Relaxed structures from a DFT study of gaseous VO2(OH); name: hydroxodioxovanadium

They can include metastable forms and fragments. An ion may have rearranged or come apart. Learned potentials proposed many of the starting structures.

The neutral form of VO2(OH) (1 H, 3 O and 1 V atoms, singlet), relaxed in ωB97X-D3(BJ):
5
pbc="F F F"
V -0.521 0.035 0.189
O -1.604 1.113 -0.191
O -0.287 -0.085 1.74
O 0.779 -0.343 -0.984
H 1.633 -0.72 -0.754

The cation of VO2(OH) (1 H, 3 O and 1 V atoms, charge +1, doublet), relaxed in ωB97X-D3(BJ):
5
pbc="F F F"
V -0.607 -0.214 0.255
O -1.533 1.166 -0.18
O -0.097 0.145 1.648
O 0.633 -0.543 -0.857
H 1.604 -0.554 -0.866

The anion of VO2(OH) (1 H, 3 O and 1 V atoms, charge -1, doublet), relaxed in ωB97X-D3(BJ):
5
pbc="F F F"
V -0.457 0.111 0.255
O -1.121 1.162 -0.81
O -1.264 -0.283 1.621
O 1.224 -0.634 -0.118
H 1.617 -0.356 -0.947
